Relaxed structures: Fd-3m MgCu2(110) on Pm-3m BaSnO3(110)

3 cells of MgCu2(110) on 4 of BaSnO3(110), with [1-1-2] along [001]; the film is strained by −3.0% and −3.0% in the plane and +2.7% along its normal. The learned potential PET-MAD placed the film on the substrate, for up to three pairs of terminations. DFT then relaxed up to 6 Å on each side of the interface, with the rest of the substrate held and the rest of the film rigid, and the same atoms of each slab alone.

The interface (28 Ba, 60 Cu, 30 Mg, 84 O and 28 Sn atoms), relaxed in r2SCAN+rVV10:
230
Lattice="8.2465 0 0 0 11.6624 0 0 0 46.08" pbc="T T F"
O 2.063 4.471 6.775
O 6.186 4.471 6.775
O 2.063 10.302 6.775
O 6.186 10.302 6.775
Ba 0.001 5.684 7.784
Ba 4.124 5.684 7.784
Ba 0.001 11.515 7.784
Ba 4.124 11.515 7.784
O 0.001 2.621 7.928
O 4.124 2.621 7.928
O 0.001 8.452 7.928
O 4.124 8.452 7.928
Sn 2.063 2.974 8.025
Sn 6.186 2.974 8.025
Sn 2.063 8.805 8.025
Sn 6.186 8.805 8.025
O 2.062 1.304 9.223
O 6.185 1.304 9.223
O 2.062 7.136 9.223
O 6.185 7.136 9.223
O 2.058 4.23 9.596
O 6.181 4.23 9.596
O 2.058 10.061 9.596
O 6.181 10.061 9.596
O -0.001 0.017 10.855
O 4.123 0.017 10.855
Ba 4.121 2.889 10.905
Ba 8.244 2.889 10.905
O -0.001 5.848 10.855
Sn 2.061 5.826 10.859
O 4.123 5.848 10.855
Sn 6.184 5.826 10.859
Ba 4.121 8.72 10.905
Ba 8.244 8.72 10.905
Sn 2.061 11.657 10.859
Sn 6.184 11.657 10.859
O 2.062 1.458 12.328
O 6.185 1.458 12.328
O 2.062 4.373 12.328
O 6.185 4.373 12.328
O 2.062 7.289 12.328
O 6.185 7.289 12.328
O 2.062 10.205 12.328
O 6.185 10.205 12.328
Ba 0 0 13.785
Ba 4.123 0 13.785
O 0 2.916 13.785
Sn 2.062 2.916 13.785
O 4.123 2.916 13.785
Sn 6.185 2.916 13.785
Ba 0 5.831 13.785
Ba 4.123 5.831 13.785
O 0 8.747 13.785
Sn 2.062 8.747 13.785
O 4.123 8.747 13.785
Sn 6.185 8.747 13.785
O 2.062 1.458 15.243
O 6.185 1.458 15.243
O 2.062 4.373 15.243
O 6.185 4.373 15.243
O 2.062 7.289 15.243
O 6.185 7.289 15.243
O 2.062 10.205 15.243
O 6.185 10.205 15.243
O 0 0 16.701
Sn 2.062 0 16.701
O 4.123 0 16.701
Sn 6.185 0 16.701
Ba 0 2.916 16.701
Ba 4.123 2.916 16.701
O 0 5.831 16.701
Sn 2.062 5.831 16.701
O 4.123 5.831 16.701
Sn 6.185 5.831 16.701
Ba 0 8.747 16.701
Ba 4.123 8.747 16.701
O 2.062 1.458 18.159
O 6.185 1.458 18.159
O 2.062 4.373 18.159
O 6.185 4.373 18.159
O 2.062 7.289 18.159
O 6.185 7.289 18.159
O 2.062 10.205 18.159
O 6.185 10.205 18.159
Ba 0 0 19.617
Ba 4.123 0 19.617
O 0 2.916 19.617
Sn 2.062 2.916 19.617
O 4.123 2.916 19.617
Sn 6.185 2.916 19.617
Ba 0 5.831 19.617
Ba 4.123 5.831 19.617
O 0 8.747 19.617
Sn 2.062 8.747 19.617
O 4.123 8.747 19.617
Sn 6.185 8.747 19.617
O 2.062 1.458 21.074
O 6.185 1.458 21.074
O 2.062 4.373 21.074
O 6.185 4.373 21.074
O 2.062 7.289 21.074
O 6.185 7.289 21.074
O 2.062 10.205 21.074
O 6.185 10.205 21.074
Ba 0 8.756 22.423
Ba 4.097 8.759 22.445
Sn 2.037 0.023 22.541
Sn 6.17 0.02 22.538
O 8.228 0.031 22.512
Sn 2.07 5.789 22.527
Sn 6.183 5.797 22.529
O 4.131 5.918 22.501
Ba 4.122 2.882 22.607
Ba 8.232 2.9 22.619
O 8.243 5.743 22.559
O 4.109 11.588 22.56
O 2.235 4.333 24.04
O 1.961 7.251 23.985
O 6.337 7.325 23.968
O 6.321 10.148 23.956
O 1.935 10.183 23.989
O 2.083 1.423 24.063
O 6.083 1.416 24.067
O 5.994 4.39 24.089
Ba 4.157 5.953 25.236
Ba 8.161 0.114 25.338
O 8.182 3.24 25.329
Ba 0.047 5.827 25.312
O 4.072 8.765 25.278
Sn 6.07 8.749 25.403
Ba 4.011 11.614 25.355
Sn 2.01 8.754 25.478
Sn 2.003 3.02 25.783
Sn 6.176 2.989 25.857
O 4.091 2.524 26.136
O 2.419 4.869 26.819
O 6.67 7.415 26.807
O 6.52 10.138 26.785
O 5.647 4.71 27.025
O 1.788 11.161 27
Mg 4.214 1.918 28.121
Mg 3.969 4.813 28.143
Cu 6.809 1.47 28.184
Cu 0.036 3.288 28.185
Mg 6.69 5.919 28.158
Mg 6.853 8.779 28.244
Mg 1.384 0.942 28.256
Cu 1.273 5.364 28.337
Cu 2.624 7.365 28.336
Mg 1.476 9.79 28.313
Cu 5.53 11.126 28.274
Cu 4.083 9.212 28.453
Cu 2.003 3.348 29.49
Cu 6.238 3.395 29.488
Cu 4.674 7.233 29.538
Cu 0.597 7.284 29.512
Cu 3.53 11.233 29.536
Cu 7.547 11.306 29.574
Cu 4.104 3.407 30.617
Mg 5.466 0.999 30.74
Mg 8.178 4.912 30.684
Cu 5.47 5.342 30.743
Cu 6.781 7.329 30.736
Cu 8.2 9.26 30.667
Cu 2.731 1.463 30.754
Mg 8.239 1.947 30.777
Mg 2.703 5.804 30.777
Mg 2.68 8.755 30.819
Mg 5.484 9.714 30.798
Cu 1.389 11.172 30.764
Cu 2.043 3.41 32.005
Cu 6.138 3.401 31.993
Cu 0.616 7.315 32.024
Cu 4.761 7.274 32.038
Cu 3.406 11.192 32.036
Cu 7.547 11.162 32.036
Mg 1.323 0.982 33.273
Cu 6.831 1.459 33.272
Mg 4.094 1.937 33.273
Cu 8.207 3.402 33.274
Mg 4.071 4.869 33.273
Cu 1.333 5.347 33.272
Mg 6.843 5.824 33.273
Cu 2.709 7.29 33.274
Mg 6.82 8.757 33.273
Cu 4.082 9.234 33.272
Mg 1.345 9.711 33.273
Cu 5.458 11.177 33.274
Cu 2.027 3.401 34.51
Cu 6.139 3.407 34.508
Cu 0.641 7.295 34.508
Cu 4.775 7.288 34.51
Cu 3.39 11.182 34.508
Cu 7.524 11.175 34.51
Mg 5.448 0.978 35.739
Mg 8.214 1.938 35.739
Mg 8.197 4.866 35.739
Mg 2.716 5.826 35.739
Mg 2.699 8.753 35.739
Mg 5.465 9.713 35.739
Cu 2.708 1.46 35.756
Cu 4.083 3.404 35.757
Cu 5.457 5.348 35.756
Cu 6.832 7.291 35.757
Cu 8.205 9.235 35.756
Cu 1.334 11.178 35.757
Cu 2.003 3.415 36.994
Cu 6.161 3.392 36.994
Cu 0.663 7.28 36.994
Cu 4.752 7.303 36.994
Cu 3.412 11.167 36.994
Cu 7.501 11.19 36.994
Mg 1.28 1.009 38.251
Cu 6.831 1.46 38.283
Mg 4.132 1.908 38.251
Cu 8.206 3.403 38.286
Mg 4.029 4.897 38.251
Cu 1.333 5.348 38.283
Mg 6.881 5.796 38.251
Cu 2.708 7.291 38.286
Mg 6.778 8.784 38.251
Cu 4.082 9.235 38.283
Mg 1.383 9.683 38.251
Cu 5.457 11.178 38.286
Cu 2.171 3.296 39.368
Cu 5.988 3.511 39.367
Cu 4.92 7.184 39.368
Cu 0.49 7.398 39.367
Cu 7.668 11.071 39.368
Cu 3.239 11.286 39.367

The strained slab of Fd-3m MgCu2(110) alone (60 Cu and 30 Mg atoms), relaxed in r2SCAN+rVV10:
90
Lattice="8.2465 0 0 0 11.6624 0 0 0 24" pbc="T T F"
Mg 1.189 0.951 6.437
Mg 4.078 1.818 6.436
Mg 3.938 4.838 6.436
Mg 6.827 5.706 6.437
Mg 6.687 8.726 6.437
Mg 1.33 9.593 6.437
Cu 6.757 1.385 6.491
Cu 8.131 3.329 6.492
Cu 1.259 5.272 6.49
Cu 2.634 7.216 6.492
Cu 4.008 9.16 6.49
Cu 5.383 11.104 6.491
Cu 2.013 3.285 7.537
Cu 6.003 3.373 7.538
Cu 4.761 7.172 7.537
Cu 0.506 7.26 7.538
Cu 3.255 11.147 7.538
Cu 7.51 11.059 7.538
Mg 5.375 0.904 8.932
Cu 2.633 1.385 8.913
Mg 8.138 1.866 8.932
Cu 4.008 3.329 8.919
Mg 8.125 4.791 8.932
Cu 5.382 5.272 8.913
Mg 2.64 5.753 8.932
Cu 6.757 7.216 8.919
Mg 2.627 8.678 8.932
Cu 8.131 9.16 8.913
Mg 5.389 9.641 8.932
Cu 1.259 11.103 8.919
Cu 1.932 3.338 10.118
Cu 6.085 3.32 10.118
Cu 0.587 7.207 10.118
Cu 4.681 7.225 10.118
Cu 3.336 11.095 10.118
Cu 7.43 11.113 10.118
Mg 1.248 0.908 11.401
Cu 6.756 1.385 11.401
Mg 4.019 1.863 11.402
Cu 8.132 3.328 11.402
Mg 3.997 4.795 11.401
Cu 1.258 5.273 11.401
Mg 6.768 5.75 11.402
Cu 2.634 7.216 11.402
Mg 6.746 8.683 11.401
Cu 4.007 9.16 11.401
Mg 1.271 9.637 11.402
Cu 5.383 11.103 11.402
Cu 1.952 3.327 12.639
Cu 6.064 3.333 12.637
Cu 0.566 7.221 12.637
Cu 4.701 7.214 12.639
Cu 3.315 11.108 12.637
Cu 7.45 11.101 12.639
Mg 5.374 0.904 13.868
Cu 2.633 1.386 13.885
Mg 8.139 1.864 13.868
Cu 4.008 3.329 13.886
Mg 8.122 4.792 13.868
Cu 5.382 5.274 13.885
Mg 2.641 5.752 13.868
Cu 6.757 7.217 13.886
Mg 2.625 8.679 13.868
Cu 8.131 9.161 13.885
Mg 5.39 9.639 13.868
Cu 1.259 11.104 13.886
Cu 1.929 3.341 15.123
Cu 6.086 3.318 15.123
Cu 0.589 7.206 15.123
Cu 4.678 7.229 15.123
Cu 3.338 11.093 15.123
Cu 7.426 11.116 15.123
Mg 1.206 0.935 16.38
Cu 6.756 1.386 16.412
Mg 4.057 1.834 16.38
Cu 8.131 3.329 16.415
Mg 3.955 4.823 16.38
Cu 1.258 5.274 16.412
Mg 6.806 5.722 16.38
Cu 2.633 7.217 16.415
Mg 6.704 8.71 16.38
Cu 4.007 9.161 16.412
Mg 1.308 9.609 16.38
Cu 5.382 11.104 16.415
Cu 2.096 3.222 17.497
Cu 5.913 3.437 17.495
Cu 4.845 7.11 17.497
Cu 0.416 7.324 17.495
Cu 7.594 10.997 17.497
Cu 3.165 11.211 17.495

The interface (28 Ba, 60 Cu, 30 Mg, 84 O and 28 Sn atoms), relaxed in r2SCAN+rVV10:
230
Lattice="8.2465 0 0 0 11.6624 0 0 0 46.08" pbc="T T F"
O 2.063 4.471 7.057
O 6.186 4.471 7.057
O 2.063 10.302 7.057
O 6.186 10.302 7.057
Ba 0.001 5.684 8.065
Ba 4.124 5.684 8.065
Ba 0.001 11.515 8.065
Ba 4.124 11.515 8.065
O 0.001 2.621 8.209
O 4.124 2.621 8.209
O 0.001 8.452 8.209
O 4.124 8.452 8.209
Sn 2.063 2.974 8.306
Sn 6.186 2.974 8.306
Sn 2.063 8.805 8.306
Sn 6.186 8.805 8.306
O 2.062 1.304 9.505
O 6.185 1.304 9.505
O 2.062 7.136 9.505
O 6.185 7.136 9.505
O 2.058 4.23 9.877
O 6.181 4.23 9.877
O 2.058 10.061 9.877
O 6.181 10.061 9.877
O -0.001 0.017 11.136
O 4.123 0.017 11.136
O -0.001 5.848 11.136
Sn 2.061 5.826 11.14
O 4.123 5.848 11.136
Sn 6.184 5.826 11.14
Sn 2.061 11.657 11.14
Sn 6.184 11.657 11.14
Ba 4.121 2.889 11.187
Ba 8.244 2.889 11.187
Ba 4.121 8.72 11.187
Ba 8.244 8.72 11.187
O 2.062 1.458 12.609
O 6.185 1.458 12.609
O 2.062 4.373 12.609
O 6.185 4.373 12.609
O 2.062 7.289 12.609
O 6.185 7.289 12.609
O 2.062 10.205 12.609
O 6.185 10.205 12.609
Ba 0 0 14.067
Ba 4.123 0 14.067
O 0 2.916 14.067
Sn 2.062 2.916 14.067
O 4.123 2.916 14.067
Sn 6.185 2.916 14.067
Ba 0 5.831 14.067
Ba 4.123 5.831 14.067
O 0 8.747 14.067
Sn 2.062 8.747 14.067
O 4.123 8.747 14.067
Sn 6.185 8.747 14.067
O 2.062 1.458 15.525
O 6.185 1.458 15.525
O 2.062 4.373 15.525
O 6.185 4.373 15.525
O 2.062 7.289 15.525
O 6.185 7.289 15.525
O 2.062 10.205 15.525
O 6.185 10.205 15.525
O 0 0 16.983
Sn 2.062 0 16.983
O 4.123 0 16.983
Sn 6.185 0 16.983
Ba 0 2.916 16.983
Ba 4.123 2.916 16.983
O 0 5.831 16.983
Sn 2.062 5.831 16.983
O 4.123 5.831 16.983
Sn 6.185 5.831 16.983
Ba 0 8.747 16.983
Ba 4.123 8.747 16.983
O 2.062 1.458 18.44
O 6.185 1.458 18.44
O 2.062 4.373 18.44
O 6.185 4.373 18.44
O 2.062 7.289 18.44
O 6.185 7.289 18.44
O 2.062 10.205 18.44
O 6.185 10.205 18.44
Ba 0 0 19.898
Ba 4.123 0 19.898
O 0 2.916 19.898
Sn 2.062 2.916 19.898
O 4.123 2.916 19.898
Sn 6.185 2.916 19.898
Ba 0 5.831 19.898
Ba 4.123 5.831 19.898
O 0 8.747 19.898
Sn 2.062 8.747 19.898
O 4.123 8.747 19.898
Sn 6.185 8.747 19.898
O 2.062 1.458 21.356
O 6.185 1.458 21.356
O 2.062 4.373 21.356
O 6.185 4.373 21.356
O 2.062 7.289 21.356
O 6.185 7.289 21.356
O 2.062 10.205 21.356
O 6.185 10.205 21.356
Sn 2.075 0.002 22.805
O 4.121 -0.001 22.79
Sn 6.176 0.004 22.811
Ba 8.214 2.918 22.842
Sn 2.062 5.829 22.807
O 4.112 5.843 22.767
Sn 6.179 5.814 22.783
O 0.007 5.861 22.805
Ba 0.013 8.753 22.776
Ba 4.103 8.76 22.823
O 0.008 11.625 22.798
Ba 4.159 2.908 22.855
O 6.185 4.374 24.223
O 2.1 1.436 24.306
O 6.171 1.42 24.29
O 2.107 7.28 24.313
O 6.144 7.26 24.282
O 2.162 10.244 24.335
O 6.085 10.236 24.333
O 2.064 4.432 24.37
Ba 0.013 0.04 25.531
O 8.242 3.016 25.542
Ba 4.138 5.788 25.517
Ba 8.178 5.822 25.55
O 0.007 8.895 25.458
Ba 4.122 0.038 25.644
O 4.153 3.003 25.603
Sn 6.209 8.715 25.743
Sn 2.063 2.891 25.813
Sn 1.999 8.748 25.842
Sn 6.206 2.935 25.939
O 4.139 8.839 25.882
O 6.293 4.798 26.946
O 1.847 11.28 27.463
O 6.983 11.012 27.752
O 3.106 5.104 27.921
Cu 3.956 8.731 27.906
Cu 7.591 8.788 27.891
Cu 6.433 1.24 27.99
Cu 2.228 1.447 28.016
Cu 1.22 4.838 28.16
Cu 5.015 5.098 28.288
Cu 1.683 8.793 28.799
Mg 0.379 11.185 28.855
Cu 7.245 4.937 28.952
Cu 3.056 10.833 29.022
Mg 3.154 3.536 29.236
Cu 0.288 6.925 29.192
Mg 5.769 10.397 29.164
Cu 4.391 1.147 29.344
Mg 0.249 2.611 29.288
Mg 3.01 6.531 29.287
Mg 5.868 7.42 29.285
Cu 5.825 3.047 29.379
Cu 3.714 8.918 30.325
Cu 2.309 1.108 30.448
Cu 7.974 8.916 30.369
Cu 6.516 1.087 30.508
Cu 0.883 5.034 30.528
Cu 5.238 5.016 30.616
Cu 1.688 3.07 31.746
Cu 3.042 5.029 31.722
Cu 4.421 6.986 31.74
Cu 5.831 8.895 31.677
Mg 1.669 10.366 31.652
Cu 7.204 10.81 31.703
Mg 4.433 11.281 31.708
Cu 0.309 1.105 31.778
Mg 4.42 2.597 31.795
Mg 7.184 3.542 31.805
Mg 7.188 6.506 31.789
Mg 1.705 7.453 31.756
Cu 3.741 8.926 32.938
Cu 2.396 1.113 32.975
Cu 6.487 1.082 33.003
Cu 1 5.008 33.005
Cu 5.098 5.041 33.04
Cu 7.889 8.889 32.962
Cu 4.436 1.118 34.263
Mg 0.3 2.585 34.261
Cu 5.808 3.062 34.261
Mg 3.072 3.54 34.262
Cu 7.185 5.005 34.263
Mg 3.049 6.472 34.261
Cu 0.311 6.95 34.261
Mg 5.821 7.427 34.262
Cu 1.687 8.893 34.263
Mg 5.798 10.36 34.261
Cu 3.059 10.837 34.261
Mg 0.323 11.314 34.262
Cu 2.373 1.118 35.511
Cu 6.497 1.119 35.51
Cu 1 5.007 35.51
Cu 5.122 5.006 35.511
Cu 3.748 8.894 35.51
Cu 7.87 8.893 35.511
Cu 0.311 1.118 36.735
Mg 4.437 2.573 36.7
Cu 1.685 3.063 36.735
Mg 7.179 3.549 36.699
Cu 3.06 5.006 36.735
Mg 7.186 6.46 36.7
Cu 4.434 6.95 36.735
Mg 1.682 7.436 36.699
Cu 5.809 8.893 36.735
Mg 1.688 10.347 36.7
Cu 7.183 10.838 36.735
Mg 4.431 11.324 36.699
Cu 6.548 1.08 38.072
Cu 2.318 1.157 38.074
Cu 1.05 4.968 38.072
Cu 5.067 5.045 38.074
Cu 3.799 8.855 38.072
Cu 7.816 8.932 38.074
Cu 4.434 1.118 39.132
Mg 0.242 2.622 39.147
Cu 5.808 3.063 39.132
Mg 3.122 3.5 39.148
Cu 7.183 5.006 39.132
Mg 2.991 6.51 39.147
Cu 0.31 6.951 39.132
Mg 5.871 7.388 39.148
Cu 1.685 8.893 39.132
Mg 5.74 10.397 39.147
Cu 3.059 10.838 39.132
Mg 0.374 11.275 39.148

The strained slab of Fd-3m MgCu2(110) alone (60 Cu and 30 Mg atoms), relaxed in r2SCAN+rVV10:
90
Lattice="8.2465 0 0 0 11.6624 0 0 0 24" pbc="T T F"
Cu 6.628 1.016 6.475
Cu 2.233 1.199 6.475
Cu 1.132 4.903 6.475
Cu 4.979 5.085 6.475
Cu 3.879 8.791 6.474
Cu 7.73 8.973 6.474
Cu 4.431 1.107 7.572
Mg 0.254 2.602 7.573
Cu 5.805 3.051 7.575
Mg 3.108 3.5 7.577
Cu 7.179 4.995 7.569
Mg 3.003 6.49 7.575
Cu 0.308 6.938 7.573
Mg 5.858 7.387 7.572
Cu 1.682 8.882 7.571
Mg 5.752 10.376 7.573
Cu 3.056 10.826 7.573
Mg 0.36 11.275 7.573
Cu 2.374 1.103 8.845
Cu 6.488 1.11 8.845
Cu 0.989 4.998 8.845
Cu 5.124 4.991 8.845
Cu 3.739 8.886 8.845
Cu 7.872 8.878 8.845
Cu 0.308 1.107 10.125
Mg 4.416 2.572 10.122
Cu 1.682 3.051 10.113
Mg 7.195 3.529 10.121
Cu 3.057 4.994 10.125
Mg 7.164 6.46 10.121
Cu 4.431 6.938 10.113
Mg 1.697 7.417 10.121
Cu 5.806 8.882 10.125
Mg 1.667 10.347 10.121
Cu 7.18 10.825 10.113
Mg 4.446 11.304 10.121
Cu 2.378 1.104 11.34
Cu 6.485 1.11 11.34
Cu 0.987 4.998 11.34
Cu 5.127 4.992 11.34
Cu 3.736 8.885 11.34
Cu 7.876 8.879 11.34
Cu 4.432 1.106 12.607
Mg 0.296 2.573 12.606
Cu 5.805 3.051 12.605
Mg 3.068 3.528 12.606
Cu 7.181 4.994 12.607
Mg 3.045 6.46 12.606
Cu 0.307 6.938 12.605
Mg 5.817 7.415 12.606
Cu 1.683 8.881 12.607
Mg 5.794 10.348 12.606
Cu 3.056 10.826 12.605
Mg 0.319 11.303 12.606
Cu 2.369 1.106 13.856
Cu 6.494 1.108 13.855
Cu 0.996 4.995 13.855
Cu 5.118 4.994 13.856
Cu 3.745 8.883 13.855
Cu 7.867 8.881 13.856
Mg 4.433 2.561 15.044
Mg 7.176 3.537 15.043
Mg 7.182 6.448 15.044
Mg 1.678 7.425 15.043
Mg 1.684 10.336 15.044
Mg 4.427 11.312 15.043
Cu 0.308 1.107 15.08
Cu 1.682 3.051 15.079
Cu 3.057 4.994 15.08
Cu 4.431 6.938 15.079
Cu 5.805 8.882 15.08
Cu 7.179 10.826 15.079
Cu 2.314 1.146 16.419
Cu 6.544 1.069 16.417
Cu 1.046 4.956 16.417
Cu 5.063 5.033 16.419
Cu 3.795 8.844 16.417
Cu 7.812 8.921 16.419
Cu 4.43 1.107 17.476
Mg 0.238 2.611 17.492
Cu 5.804 3.052 17.477
Mg 3.119 3.489 17.492
Cu 7.179 4.994 17.476
Mg 2.987 6.498 17.492
Cu 0.307 6.939 17.477
Mg 5.867 7.376 17.492
Cu 1.681 8.882 17.476
Mg 5.736 10.386 17.492
Cu 3.056 10.826 17.477
Mg 0.37 11.264 17.492

The interface (28 Ba, 60 Cu, 30 Mg, 84 O and 28 Sn atoms), relaxed in r2SCAN+rVV10:
230
Lattice="8.2465 0 0 0 11.6624 0 0 0 46.08" pbc="T T F"
O 2.063 4.471 6.627
O 6.186 4.471 6.627
O 2.063 10.302 6.627
O 6.186 10.302 6.627
Ba 0.001 5.684 7.635
Ba 4.124 5.684 7.635
Ba 0.001 11.515 7.635
Ba 4.124 11.515 7.635
O 0.001 2.621 7.779
O 4.124 2.621 7.779
O 0.001 8.452 7.779
O 4.124 8.452 7.779
Sn 2.063 2.974 7.876
Sn 6.186 2.974 7.876
Sn 2.063 8.805 7.876
Sn 6.186 8.805 7.876
O 2.062 1.304 9.075
O 6.185 1.304 9.075
O 2.062 7.136 9.075
O 6.185 7.136 9.075
O 2.058 4.23 9.447
O 6.181 4.23 9.447
O 2.058 10.061 9.447
O 6.181 10.061 9.447
O -0.001 0.017 10.706
O 4.123 0.017 10.706
O -0.001 5.848 10.706
Sn 2.061 5.826 10.71
O 4.123 5.848 10.706
Sn 6.184 5.826 10.71
Sn 2.061 11.657 10.71
Sn 6.184 11.657 10.71
Ba 4.121 2.889 10.757
Ba 8.244 2.889 10.757
Ba 4.121 8.72 10.757
Ba 8.244 8.72 10.757
O 2.062 1.458 12.179
O 6.185 1.458 12.179
O 2.062 4.373 12.179
O 6.185 4.373 12.179
O 2.062 7.289 12.179
O 6.185 7.289 12.179
O 2.062 10.205 12.179
O 6.185 10.205 12.179
Ba 0 0 13.637
Ba 4.123 0 13.637
O 0 2.916 13.637
Sn 2.062 2.916 13.637
O 4.123 2.916 13.637
Sn 6.185 2.916 13.637
Ba 0 5.831 13.637
Ba 4.123 5.831 13.637
O 0 8.747 13.637
Sn 2.062 8.747 13.637
O 4.123 8.747 13.637
Sn 6.185 8.747 13.637
O 2.062 1.458 15.095
O 6.185 1.458 15.095
O 2.062 4.373 15.095
O 6.185 4.373 15.095
O 2.062 7.289 15.095
O 6.185 7.289 15.095
O 2.062 10.205 15.095
O 6.185 10.205 15.095
O 0 0 16.553
Sn 2.062 0 16.553
O 4.123 0 16.553
Sn 6.185 0 16.553
Ba 0 2.916 16.553
Ba 4.123 2.916 16.553
O 0 5.831 16.553
Sn 2.062 5.831 16.553
O 4.123 5.831 16.553
Sn 6.185 5.831 16.553
Ba 0 8.747 16.553
Ba 4.123 8.747 16.553
O 2.062 1.458 18.01
O 6.185 1.458 18.01
O 2.062 4.373 18.01
O 6.185 4.373 18.01
O 2.062 7.289 18.01
O 6.185 7.289 18.01
O 2.062 10.205 18.01
O 6.185 10.205 18.01
Ba 0 0 19.468
Ba 4.123 0 19.468
O 0 2.916 19.468
Sn 2.062 2.916 19.468
O 4.123 2.916 19.468
Sn 6.185 2.916 19.468
Ba 0 5.831 19.468
Ba 4.123 5.831 19.468
O 0 8.747 19.468
Sn 2.062 8.747 19.468
O 4.123 8.747 19.468
Sn 6.185 8.747 19.468
O 2.062 1.458 20.926
O 6.185 1.458 20.926
O 2.062 4.373 20.926
O 6.185 4.373 20.926
O 2.062 7.289 20.926
O 6.185 7.289 20.926
O 2.062 10.205 20.926
O 6.185 10.205 20.926
O 4.112 5.822 22.337
Ba 4.105 8.754 22.289
Sn 2.057 0.005 22.375
Sn 6.195 0.015 22.381
Ba 4.132 2.901 22.377
Sn 2.036 5.813 22.387
Sn 6.184 5.812 22.362
O 8.234 5.872 22.4
Ba 8.235 8.744 22.4
O 0.018 11.629 22.352
O 4.115 11.648 22.387
Ba 8.223 2.911 22.479
O 2.096 7.282 23.825
O 6.238 10.222 23.805
O 2.018 1.425 23.876
O 6.225 1.43 23.871
O 1.994 4.419 23.938
O 6.198 4.403 23.859
O 6.142 7.277 23.875
O 2.109 10.17 23.899
O 4.115 2.951 25.032
Ba 4.185 5.73 25.04
Ba 4.04 0.122 25.182
Ba 0.043 11.623 25.199
O 8.178 3.08 25.325
Ba 8.054 5.791 25.302
Sn 5.971 8.769 25.311
Sn 2.066 8.67 25.377
Sn 2.099 2.938 25.461
Sn 6.091 2.859 25.538
O 8.196 8.671 25.453
O 5.951 4.638 26.817
O 2.111 11.247 26.916
O 2.757 4.768 27.011
O 6.247 7.633 27.149
Cu 8.185 2.494 27.303
O 7.27 10.534 27.29
Cu 2.359 6.617 27.433
Mg 7.879 8.717 27.493
Cu 5.411 10.257 27.511
Mg 4.455 4.591 28.11
Mg 1.962 1.038 28.208
Cu 5.939 2.325 28.285
Cu 3.125 10.295 28.287
Cu 7.168 4.491 28.448
Mg 1.695 4.021 28.51
Mg 4.792 7.855 28.471
Mg 7.313 0.087 28.725
Cu 4.55 0.522 28.717
Cu 0.357 6.423 28.794
Cu 1.86 8.366 28.804
Cu 7.96 2.513 29.697
Cu 3.882 2.499 29.751
Cu 2.53 6.372 29.831
Cu 6.58 6.3 29.931
Cu 5.038 10.214 29.883
Cu 1.162 10.284 29.912
Cu 1.772 2.49 31.022
Mg 5.837 3.932 30.98
Cu 3.14 4.413 31.032
Mg 3.08 0.118 31.059
Cu 0.366 0.573 31.056
Mg 5.877 1.048 31.115
Mg 0.383 4.883 31.079
Cu 4.514 6.365 31.089
Mg 0.327 7.913 31.061
Cu 5.883 8.315 31.127
Mg 3.15 8.798 31.111
Cu 7.215 10.3 31.083
Cu 3.804 2.496 32.346
Cu 7.925 2.511 32.284
Cu 2.422 6.359 32.316
Cu 5.168 10.267 32.336
Cu 6.558 6.383 32.377
Cu 1.029 10.298 32.378
Mg 7.232 0.065 33.605
Cu 4.493 0.543 33.604
Mg 1.757 1.02 33.605
Cu 5.87 2.485 33.606
Mg 1.734 3.952 33.605
Cu 7.242 4.43 33.604
Mg 4.506 4.907 33.605
Cu 0.372 6.373 33.606
Mg 4.483 7.84 33.605
Cu 1.744 8.318 33.604
Mg 7.255 8.795 33.605
Cu 3.121 10.26 33.606
Cu 7.939 2.481 34.836
Cu 2.442 6.368 34.836
Cu 5.191 10.255 34.836
Cu 3.808 2.486 34.854
Cu 6.556 6.373 34.854
Cu 1.059 10.261 34.854
Mg 3.102 0.068 36.076
Cu 0.374 0.537 36.088
Mg 5.869 1.026 36.06
Cu 1.752 2.483 36.089
Mg 5.851 3.955 36.076
Cu 3.123 4.424 36.088
Mg 0.372 4.914 36.06
Cu 4.501 6.371 36.089
Mg 0.353 7.843 36.076
Cu 5.871 8.312 36.088
Mg 3.121 8.801 36.06
Cu 7.25 10.258 36.089
Cu 7.924 2.49 37.303
Cu 2.426 6.378 37.303
Cu 5.175 10.265 37.303
Cu 3.78 2.505 37.4
Cu 6.529 6.392 37.4
Cu 1.031 10.279 37.4
Cu 4.488 0.551 38.546
Cu 5.858 2.485 38.545
Cu 7.237 4.438 38.546
Cu 0.361 6.373 38.545
Cu 1.739 8.326 38.546
Cu 3.109 10.26 38.545
Mg 7.206 0.08 38.576
Mg 1.811 0.978 38.592
Mg 1.708 3.967 38.576
Mg 4.56 4.865 38.592
Mg 4.457 7.855 38.576
Mg 7.309 8.753 38.592
Cu 8.037 2.407 39.659
Cu 2.539 6.294 39.659
Cu 5.288 10.182 39.659
